Relaxed structures from a DFT study of the aqueous equilibrium [IrCl2(H2O)4]⁺ + Cl⁻ ⇌ [IrCl3(H2O)3] + H2O

They can include metastable forms and fragments. Learned potentials proposed many of the starting structures.

A dissolved species (3 Cl, 6 H, 1 Ir and 3 O atoms, singlet), relaxed in B3LYP-D4 in a continuum of water:
13
pbc="F F F"
Ir -0.077 0.001 -0.501
Cl -1.321 1.676 -1.566
Cl -1.176 -1.757 -1.593
Cl 1.689 0.091 -2.039
O 1.014 -1.45 0.605
O 0.898 1.516 0.627
O -1.57 -0.071 1.01
H 0.439 2.373 0.536
H -2.106 -0.884 0.941
H 0.667 -2.347 0.444
H -2.207 0.662 0.912
H 1.948 -1.487 0.327
H 1.802 1.677 0.298

A dissolved species (3 Cl, 6 H, 1 Ir and 3 O atoms, singlet), relaxed in B3LYP-D4 in a continuum of water:
13
pbc="F F F"
Ir -0.306 0.042 0.399
Cl 0.181 1.448 2.21
Cl -0.846 -1.802 1.74
Cl -2.524 0.771 0.193
O 1.718 -0.606 0.428
O 0.278 1.621 -0.898
O -0.607 -1.182 -1.312
H 2.265 -0.034 0.998
H 1.796 -1.498 0.816
H 0.643 2.37 -0.389
H -0.487 1.99 -1.377
H -0.645 -2.126 -1.072
H -1.466 -0.993 -1.736

A dissolved species (3 Cl, 6 H, 1 Ir and 3 O atoms, singlet), relaxed in B3LYP-D4 in a continuum of water:
13
pbc="F F F"
Ir -0.284 0.079 0.046
Cl 0.175 0.597 2.326
Cl -0.558 -0.456 -2.26
Cl -2.599 0.222 0.385
O -0.297 -1.955 0.464
O 1.818 -0.014 -0.277
O -0.156 2.108 -0.379
H -0.4 -2.48 -0.352
H 2.036 -0.508 -1.088
H -0.021 2.626 0.437
H -0.966 2.468 -0.785
H -1.039 -2.218 1.039
H 2.29 -0.468 0.445

A dissolved species (3 Cl, 6 H, 1 Ir and 3 O atoms, singlet), relaxed in B3LYP-D4 in a continuum of water:
13
pbc="F F F"
Ir -0.385 0.061 0.03
Cl -0.132 0.6 2.339
Cl -0.452 -0.498 -2.286
Cl -2.723 0.04 0.192
O -0.317 -1.95 0.547
O 1.735 0.115 -0.134
O -0.408 2.076 -0.485
H -1.11 -2.436 0.253
H 2.067 -0.464 -0.844
H -0.643 2.194 -1.424
H 0.469 2.489 -0.385
H -0.29 -2.058 1.517
H 2.189 -0.169 0.68

A dissolved species with 12 outer waters (3 Cl, 30 H, 1 Ir and 15 O atoms, singlet), relaxed in B3LYP-D4 in a continuum of water:
49
pbc="F F F"
Ir -0.936 -0.447 -0.933
Cl -1.039 0.846 1.075
Cl -0.753 -1.725 -2.957
Cl -3.297 -0.395 -1.14
O -1.068 -2.179 0.23
O 1.165 -0.503 -0.753
O -0.774 1.256 -2.099
H -1.391 -2.963 -0.309
H 1.557 -1.346 -1.105
H 0.168 1.587 -2.126
H -1.337 2.046 -1.813
H -1.76 -2.059 0.943
H 1.485 -0.41 0.195
O 3.18 2.276 2.108
H 2.866 1.344 2.019
H 4.047 2.294 1.675
O -0.409 5.19 -0.413
H 0.219 4.552 0.002
H -0.761 5.715 0.322
O -2.192 3.382 -1.515
H -2.864 3.139 -0.837
H -1.607 4.055 -1.089
O -3.14 -1.804 1.86
H -2.965 -1.187 2.588
H -3.624 -1.274 1.2
O -1.901 -4.163 -1.304
H -1.626 -3.722 -2.132
H -1.331 -4.946 -1.235
O 1.151 3.132 0.466
H 0.48 2.452 0.686
H 1.908 2.946 1.075
O 2.911 -2.567 2.518
H 2.675 -2.86 3.411
H 2.324 -3.086 1.907
O 1.96 -0.175 1.75
H 1.088 -0.035 2.156
H 2.311 -1.028 2.125
O 2.016 -2.829 -1.798
H 1.301 -2.856 -2.463
H 2.847 -2.856 -2.297
O 1.797 1.988 -1.95
H 1.663 2.494 -1.111
H 1.947 1.077 -1.631
O 1.261 -3.776 0.737
H 0.463 -3.211 0.756
H 1.636 -3.589 -0.149
O -4.081 2.371 0.27
H -3.677 2.381 1.151
H -3.891 1.47 -0.068
